Relaxed structures: amorphous Al50B45Zr5 oxide

A learned potential made each cell by melting and quenching, and DFT then relaxed it at 0 K.

A cell of the glass, with its volume free (Al20B18O61Zr2), relaxed in r2SCAN+rVV10:
101
Lattice="10.5792 0 0 0 10.5792 0 0 0 10.5792" pbc="T T T"
Zr 8.919 1.507 0.079
O 8.434 7.853 0.122
B 8.045 9.18 0.087
B 6.471 3.55 0.349
O 7.226 2.408 0.373
O 0.141 2.682 0.369
O 6.743 9.52 0.385
O 1.26 7.109 0.72
O 2.232 9.975 0.793
Al 3.873 0.052 0.931
Al 2.496 5.781 0.877
Al 7.341 6.226 0.919
B 0.397 3.933 1.005
B 5.895 8.664 1.005
O 6.587 4.632 1.102
O 1.69 4.283 1.181
O 6.001 7.342 1.187
O 9.896 4.678 1.348
O 4.764 9.227 1.6
O 9.083 0.825 2.037
O 3.165 6.707 2.198
O 0.407 9.169 2.265
O 3.323 0.912 2.359
O 8.102 6.365 2.549
Al 1.46 7.731 2.456
Al 1.809 10.333 2.638
Al 9.619 5.546 2.817
Al 4.154 7.994 2.834
B 8.495 1.585 3.026
O 8.207 9.108 2.972
O 8.56 2.911 3.095
O 0.529 6.443 3.252
O 2.68 8.882 3.28
Al 9.74 9.898 3.276
O 0.691 0.72 3.624
Al 7.541 7.713 3.6
O 5.744 1.228 3.747
Al 4.095 1.727 3.723
O 3.887 3.457 3.749
O 5.651 7.717 3.899
O 8.058 0.88 4.163
B 2.837 4.061 4.28
O 9.764 4.787 4.434
B 6.723 0.847 4.578
O 1.548 3.499 4.551
O 2.726 5.395 4.621
Al 0.872 5.359 4.666
Al 8.937 3.278 4.768
O 10.327 9.145 4.845
Al 1.158 1.764 4.97
O 3.035 1.271 5.06
B 5.211 7.204 5.162
O 8.216 7.295 5.202
O 10.006 2.182 5.625
O 3.963 7.399 5.553
O 7.496 3.389 5.716
O 6.465 0.367 5.831
O 6.098 6.443 5.879
B 7.474 6.46 5.947
O 1.01 6.479 6.073
Al 2.833 6.237 6.289
Zr 0.041 8.279 6.444
B 7.251 4.283 6.65
Al 3.07 1.075 6.789
O 1.309 1.225 6.797
O 7.995 5.481 6.783
Al 10.131 1.234 7.117
O 3.21 4.75 7.143
B 6.68 0.335 7.17
O 1.806 8.984 7.183
O 9.447 10.188 7.181
O 4.203 0.031 7.548
O 6.255 4.098 7.582
B 8.429 9.378 7.629
O 3.781 2.54 7.69
O 7.13 9.697 7.705
B 2.871 3.675 7.84
O 8.846 8.055 7.82
O 6.603 1.397 7.997
O 2.916 7.087 8.012
B 2.685 8.459 8.054
Al 5.455 2.611 8.317
O 1.806 3.47 8.632
O 9.816 1.965 8.694
O 5.147 6.534 8.663
B 3.836 6.45 8.947
B 4.046 10.289 8.855
Al 6.171 5.21 8.977
O 3.382 9.084 9.081
Al 8.9 6.97 9.219
O 0.017 6.699 9.328
Al 0.885 2.244 9.381
O 1.369 0.595 9.563
O 7.683 5.77 9.665
O 5.577 3.646 9.804
O 0.74 8.898 9.79
O 4.424 0.495 9.913
O 3.349 5.791 9.988
B 0.666 7.568 10.154
B 1.436 10.005 10.233
O 8.834 10.171 10.171

A cell of the glass, with its volume free (Al20B18O61Zr2), relaxed in r2SCAN+rVV10:
101
Lattice="10.3485 0 0 0 10.3485 0 0 0 10.3485" pbc="T T T"
Al 3.412 0.756 0.094
O 6.211 2.44 0.223
O 9.821 3.23 0.384
Al 0.391 6.759 0.358
B 7.229 1.565 0.494
O 2.127 2.035 0.524
Al 0.724 9.295 0.528
O 4.692 7.882 0.642
O 10.286 0.469 0.923
O 7.833 4.582 1.082
B 6.568 5.101 1.101
O 7.118 8.949 1.178
O 4.426 0.756 1.505
O 0.207 5.602 1.721
O 7.579 1.279 1.773
O 0.73 8.044 1.752
B 2.192 2.576 1.873
O 6.049 5.832 2.064
Al 5.183 7.348 2.225
Al 9.369 0.477 2.474
B 4.434 1.724 2.463
O 3.42 2.676 2.464
O 1.049 2.875 2.506
Zr 9.553 4.022 2.484
B 7.452 8.835 2.462
O 8.664 9.261 2.922
O 9.141 2.032 3.33
O 8.6 5.892 3.336
O 6.484 8.184 3.284
Al 7.251 2.086 3.439
Zr 0.073 7.006 3.425
O 3.932 7.218 3.369
O 5.387 1.784 3.475
O 7.451 3.882 3.547
O 0.516 0.46 3.641
B 7.522 5.217 3.849
O 1.822 6.203 3.824
B 2.871 6.958 4.116
Al 0.413 2.225 4.445
O 10.244 3.983 4.47
O 0.76 8.586 4.492
B 0.974 9.885 4.485
O 6.719 5.847 4.805
O 7.226 1.123 4.911
O 2.142 2.155 4.941
Al 6.74 7.714 5.036
B 2.637 1.103 5.52
Al 5.517 1.531 5.464
O 2.97 7.58 5.464
O 9.993 6.464 5.558
O 7.922 8.793 5.587
O 1.835 10.237 5.574
O 5.654 3.172 5.87
Al 5.645 4.827 5.886
B 4.225 7.04 5.914
O 3.896 0.855 6.016
Al 10.055 4.744 6.023
O 4.18 5.705 6.023
O 5.301 7.839 6.032
O 10.098 1.7 6.103
Al 7.603 10.341 6.194
Al 1.954 8.648 6.482
B 9.82 7.3 6.685
O 8.568 4.245 6.823
O 6.024 0.365 6.923
O 1.037 4.476 7.07
O 0.466 8.124 7.112
B 9.922 1.371 7.374
O 8.713 7.078 7.406
O 6.452 5.264 7.454
O 8.717 0.512 7.588
O 2.911 3.069 7.575
B 7.549 4.404 7.627
Al 4.466 10.243 7.651
B 2.073 4.128 7.804
O 3.105 9.012 7.757
B 3.94 2.63 8.342
O 0.277 1.61 8.519
O 5.012 3.398 8.659
B 8.108 0.156 8.836
O 3.873 1.31 8.789
O 4.014 6.566 8.793
O 7.494 3.746 8.891
Al 5.662 5.957 8.913
O 2.332 4.805 9.018
O 7.663 9.248 8.971
Al 8.611 7.563 9.051
B 2.79 6.038 9.238
O 4.941 9.488 9.235
O 6.865 7.061 9.498
B 6.05 3.444 9.621
Al 3.485 8.357 9.594
O 9.471 5.947 9.659
O 7.972 1.118 9.767
O 2.091 6.977 9.947
O 10.024 8.295 9.894
Al 8.808 4.393 9.967
Al 6.209 8.635 10.104
Al 0.402 1.86 10.238
O 5.781 4.772 10.289
O 2.387 9.66 10.337

A cell of the glass, with its volume free (Al20B18O61Zr2), relaxed in r2SCAN+rVV10:
101
Lattice="10.462 0 0 0 10.462 0 0 0 10.462" pbc="T T T"
O 3.969 9.092 0.024
B 7.637 0.723 0.055
O 1.206 1.693 0.118
O 6.879 9.853 0.067
Zr 10.427 7.463 0.265
B 3.151 8.062 0.308
Al 0.249 0.181 0.441
Zr 3.612 4.677 0.403
O 8.631 8.23 0.529
O 7.827 4.772 0.551
O 5.454 5.8 0.587
B 7.342 8.606 0.646
O 4.202 2.789 0.812
O 7.309 1.682 1.006
Al 0.373 3.168 1.096
O 6.335 7.9 1.195
O 2.101 8.18 1.211
O 1.678 4.419 1.309
B 6.154 6.542 1.525
B 4.514 2.099 1.943
O 5.059 0.851 1.976
O 9.845 4.433 2.144
O 0.441 10.27 2.132
O 0.157 6.992 2.226
B 7.834 1.755 2.26
Al 7.996 4.758 2.348
O 3.957 4.939 2.425
O 0.129 2.174 2.615
O 6.742 5.982 2.569
Al 0.902 5.356 2.729
O 8.327 0.64 2.849
O 7.929 2.992 2.855
Al 1.533 8.008 2.857
B 5.014 10.39 3.031
B 0.239 0.834 3.065
O 4.309 2.694 3.207
O 3.783 9.835 3.224
B 4.021 4.01 3.357
O 2.182 6.474 3.544
Al 9.633 3.462 3.784
O 6.056 10.044 3.834
O 8.497 5.032 4.092
O 0.622 4.533 4.333
Al 7.717 10.303 4.255
O 0.223 0.658 4.393
O 1.594 8.902 4.382
O 8.953 8.979 4.614
O 3.782 4.448 4.728
Al 3.278 9.327 4.754
Al 3.161 6.223 4.987
B 8.888 7.632 5.004
B 7.788 5.621 5.104
O 7.682 7.019 5.083
Al 0.146 9.587 5.203
O 10.077 7.058 5.335
O 3.979 7.762 5.323
O 9.172 2.86 5.356
O 7.967 0.746 5.723
Al 0.51 5.602 5.744
B 3.913 3.574 5.882
O 3.58 2.299 5.976
B 8.6 1.863 6.069
O 7.375 4.939 6.193
O 3.769 10.087 6.298
O 2.121 6.018 6.412
O 4.414 4.293 6.925
O 0.263 9.51 6.887
Al 4.169 8.438 6.992
Al 8.568 4.092 7.105
O 10.209 4.822 7.171
Al 3.682 1.104 7.266
O 8.568 2.333 7.406
O 5.88 2.624 7.656
O 4.574 6.721 7.728
B 5.147 3.763 7.927
O 2.709 8.346 7.94
O 5.596 8.706 8.134
Al 1.029 8.763 8.174
Al 2.807 6.521 8.321
B 5.699 7.285 8.313
O 0.328 1.578 8.39
B 6.126 1.588 8.513
O 5.09 0.684 8.579
O 2.668 1.442 8.617
Al 0.558 5.275 8.667
O 0.783 7.043 8.688
O 8.047 4.45 8.803
O 6.721 6.761 8.939
Al 9.171 1.854 8.996
O 2.241 4.859 8.966
B 1.441 1.62 9.125
O 7.274 1.386 9.206
O 5.169 4.305 9.166
Al 5.296 9.689 9.618
Al 6.61 5.202 9.744
O 0.59 9.286 9.832
B 8.847 4.473 10.043
O 9.893 5.536 10.022
O 3.194 6.825 10.139
O 9.595 3.223 10.171
O 9.073 0.562 10.303

A cell of the glass, with its volume free (Al20B18O61Zr2), relaxed in r2SCAN+rVV10:
101
Lattice="10.341 0 0 0 10.341 0 0 0 10.341" pbc="T T T"
Al 2.859 9.804 0.015
O 9.156 4.302 0.073
Al 5.155 1.557 0.549
O 4.472 3.304 0.545
O 3.367 1.112 0.579
B 0.554 2.2 0.746
O 1.295 9.465 0.734
O 1.548 3.232 0.839
O 3.637 8.187 0.827
Zr 9.657 5.994 0.919
O 6.074 8.286 0.858
Al 7.13 9.693 1.211
O 5.432 5.331 1.341
B 4.422 4.392 1.436
B 6.76 4.97 1.361
O 7.583 6.089 1.409
O 6.217 0.748 1.581
O 10.022 7.96 1.748
B 0.517 9.085 1.719
O 0.114 1.63 1.835
O 7.057 3.696 1.752
B 3.759 8.182 2.187
O 3.435 4.541 2.314
Al 6.517 7.309 2.297
Al 1.778 4.088 2.451
O 0.817 5.584 2.454
B 8.111 3.435 2.632
O 9.043 4.441 2.748
O 7.647 8.756 2.679
O 4.743 7.564 2.903
O 2.88 8.973 2.906
O 0.308 9.765 2.968
Al 0.922 1.181 3.375
O 8.097 2.3 3.368
Al 9.272 8.646 3.441
O 2.771 0.837 3.821
O 1.246 3.048 3.76
Al 9.969 5.483 3.81
B 3.352 9.915 3.776
O 6.627 6.395 3.883
O 9.296 7.033 4.243
B 6.349 5.262 4.571
O 4.385 9.716 4.651
Al 7.258 2.252 4.874
O 7.255 4.296 4.942
O 0.249 1.197 5.025
O 5.442 2.258 5.023
O 5.093 5.183 5.113
Zr 5.029 7.585 5.066
O 9.179 9.245 5.234
Al 3.892 1.322 5.311
O 10.141 4.725 5.345
Al 0.327 2.979 5.384
O 6.789 8.278 5.649
Al 8.614 7.658 5.869
O 8.789 2.794 6.027
O 7.391 0.825 6.116
Al 10.071 0.047 6.199
O 3.448 2.972 6.183
Al 5.056 3.705 6.175
Al 8.58 4.571 6.254
O 2.931 0.527 6.509
O 4.052 7.121 6.634
O 8.105 6.213 6.728
Al 6.873 9.62 6.762
O 1.18 2.962 6.898
O 1.12 9.395 6.874
O 10.199 7.386 7.022
B 2.47 2.916 7.239
O 6.568 3.161 7.284
Al 7.974 1.938 7.369
B 0.939 8.114 7.407
B 2.29 10.211 7.439
O 5.392 9.925 7.529
O 9.592 0.889 7.741
O 5.117 4.77 7.811
O 8.1 8.898 7.805
O 9.079 4.509 8.06
Al 4.238 6.31 8.199
Al 9.311 6.293 8.192
B 6.237 4.108 8.274
O 1.835 7.637 8.286
O 2.94 2.844 8.491
O 2.38 10.201 8.735
B 5.227 0.072 8.767
B 9.714 1.631 8.908
O 8.521 2.394 9.027
B 1.719 6.411 8.975
O 2.816 5.67 9.053
O 5.578 1.318 9.18
B 8.258 8.624 9.177
B 8.474 3.923 9.264
O 7.028 4.314 9.335
O 5.124 7.23 9.31
O 0.464 6.102 9.449
O 8.638 7.313 9.489
O 0.368 1.74 9.787
O 4.675 9.573 9.76
O 8.111 9.614 10.094
Al 2.917 2.667 10.156
B 5.013 8.198 10.249

A cell of the glass, with its volume free (Al20B18O61Zr2), relaxed in r2SCAN+rVV10:
101
Lattice="10.2507 0 0 0 10.2507 0 0 0 10.2507" pbc="T T T"
B 6.801 2.617 0.018
O 6.888 1.284 0.055
Al 8.193 0.201 0.253
O 3.791 5.537 0.264
B 4.928 8.795 0.502
O 5.903 3.388 0.618
O 1.607 3.629 0.636
Zr 7.441 7.362 0.606
O 3.641 9.141 0.638
O 1.503 6.864 0.776
O 0.794 9.339 0.775
B 1.457 2.266 0.904
Al 5.391 5.007 1.046
Al 2.269 8.444 1.471
O 5.899 8.753 1.518
O 0.841 1.57 1.833
O 8.716 0.119 1.931
Zr 2.4 5.325 1.884
O 9.014 7.148 1.911
O 6.317 6.09 2.194
Al 0.231 10.203 2.285
O 4.191 4.489 2.519
O 0.056 5.25 2.484
O 3.128 7.243 2.619
B 9.323 6.213 2.798
O 1.922 9.551 2.898
B 0.115 3.951 2.989
B 5.946 9.05 2.975
O 6.287 0.192 3.214
O 9.274 3.196 3.176
O 1.436 3.584 3.198
O 3.624 0.885 3.467
O 7.163 8.374 3.512
B 4.403 3.643 3.621
Al 8.053 10.109 3.642
B 2.506 0.251 3.716
Al 6.919 6.626 3.724
B 3.811 7.672 3.746
O 4.813 8.564 3.718
O 5.531 2.933 3.752
O 9.867 9.815 3.938
O 8.65 6.116 4.006
Al 5.202 1.261 4.084
O 2.107 5.478 4.256
B 8.643 2.88 4.376
B 2.082 4.007 4.455
O 8.206 1.58 4.567
O 3.403 3.508 4.572
O 1.698 0.542 4.853
O 3.495 7.228 5.027
B 0.368 9.938 5.15
O 6.527 5.849 5.256
B 2.665 6.182 5.316
O 8.6 3.74 5.376
O 1.236 3.578 5.591
O 7.899 9.905 5.634
O 5.28 0.681 5.724
Al 8.34 5.4 5.765
O 0.642 8.777 5.862
O 10.005 0.818 6.01
B 8.487 0.991 5.974
Al 1.218 1.852 6.016
O 9.943 5.939 6.45
B 7.487 8.868 6.433
B 5.206 9.899 6.495
O 2.395 5.762 6.571
Al 5.886 5.183 6.789
Al 10.007 7.671 6.808
O 8.283 7.891 6.846
O 6.121 8.825 6.774
Al 0.9 4.772 6.976
O 8.051 1.607 7.103
O 5.333 3.593 7.129
O 4.117 9.567 7.309
O 7.556 5.169 7.392
O 2.124 1.79 7.453
O 4.844 6.259 7.708
B 4.49 3.019 7.999
O 0.154 3.312 8.021
Al 4.773 7.995 8.04
Al 3.262 0.663 8.106
Al 8.95 2.288 8.386
O 0.625 7.745 8.418
O 4.553 1.741 8.457
O 3.416 3.835 8.485
B 1.906 8.315 8.463
O 3.004 7.553 8.556
O 1.933 9.69 8.556
Al 3.344 5.671 8.676
O 1.47 5.226 8.772
Al 1.779 3.23 8.983
Al 7.791 5.007 9.091
O 9.518 0.959 9.459
O 7.88 3.271 9.459
O 5.489 8.331 9.589
Al 0.811 0.2 9.712
O 9.052 6.02 9.72
Al 0.462 6.419 9.68
O 1.876 1.618 9.943
O 8.173 8.847 9.881
O 6.5 5.768 9.969

A cell of the glass, with its volume free (Al20B18O61Zr2), relaxed in r2SCAN+rVV10:
101
Lattice="10.4566 0 0 0 10.4566 0 0 0 10.4566" pbc="T T T"
O 7.815 5.323 0.045
O 4.025 2.82 0.092
B 8.794 2.513 0.248
O 3.401 6.434 0.213
O 9.475 1.248 0.325
B 5.108 3.695 0.271
O 7.636 7.689 0.617
O 6.543 10.354 0.579
Al 9.425 8.191 0.93
O 1.32 2.787 1.123
O 2.245 8.991 1.245
O 5.861 3.802 1.361
Al 3.629 10.029 1.373
Al 2.992 2.55 1.485
O 8.405 2.994 1.455
Al 4.143 7.22 1.576
Al 7.774 4.573 1.676
O 4.862 8.826 1.698
Al 6.851 8.947 1.69
O 8.69 9.397 2.047
B 1.728 8.124 2.123
O 5.325 6.211 2.172
O 9.241 5.477 2.311
O 0.346 8.029 2.283
O 3.159 1.012 2.361
O 3.472 3.915 2.425
O 2.681 7.304 2.814
Al 5.105 4.68 2.852
Al 9.986 9.474 3.188
O 6.808 8.31 3.318
O 6.949 4.52 3.402
B 9.962 5.105 3.356
O 0.684 0.222 3.459
O 0.833 5.076 3.593
Al 2.411 4.39 3.762
Al 2.048 1.128 3.868
O 3.929 5.274 4.312
B 6.061 8.376 4.384
O 2.276 2.818 4.528
B 7.742 4.227 4.458
Al 3.462 7.4 4.462
O 9.134 4.657 4.557
O 3.146 9.1 4.725
O 5.212 7.367 4.888
O 9.476 8.866 4.856
O 6.039 9.559 5.153
O 2.958 0.807 5.397
O 5.187 2.575 5.385
O 7.364 3.565 5.549
B 3.47 10.034 5.601
Al 3.498 2.476 5.949
O 0.076 6.909 5.922
B 9.365 7.69 5.914
Al 4.325 5.597 6.04
O 2.906 6.759 6.029
O 8.249 6.815 6.037
B 9.697 9.672 5.978
O 10.312 0.371 6.069
B 6.256 2.938 6.119
Al 9.599 5.347 6.218
B 5.601 9.352 6.424
O 3.481 4.16 6.645
O 4.34 9.941 6.742
O 8.297 1.259 6.829
B 9.645 1.374 6.818
O 5.814 5.607 6.978
O 9.336 8.768 7.002
O 0.706 4.933 7.108
Al 1.538 6.51 7.123
Al 6.831 7.04 7.139
O 6.211 8.622 7.337
O 10.432 2.255 7.428
O 6.342 2.823 7.505
O 8.856 4.55 7.628
O 3.543 1.997 7.75
O 1.092 8.038 8.174
Al 7.431 1.305 8.344
Al 10.419 3.76 8.254
Al 3.916 0.402 8.4
O 2.284 10.131 8.366
O 2.748 5.906 8.468
B 2.225 8.82 8.534
Zr 3.435 3.851 8.633
Zr 7.132 4.468 8.661
Al 9.86 8.631 8.747
O 5.838 0.538 8.776
O 7.306 6.641 8.759
O 3.318 8.132 9.017
O 8.617 10.341 8.97
O 1.571 3.57 9.315
B 3.17 6.814 9.421
O 7.784 2.6 9.559
O 5.22 4.455 9.567
O 9.428 7.182 9.771
O 9.958 3.464 10.05
B 7.982 6.71 10.039
B 9.399 0.147 10.071
B 5.645 0.165 10.115
O 4.217 0.156 10.254
O 10.239 9.476 10.305
B 0.802 3.241 10.448
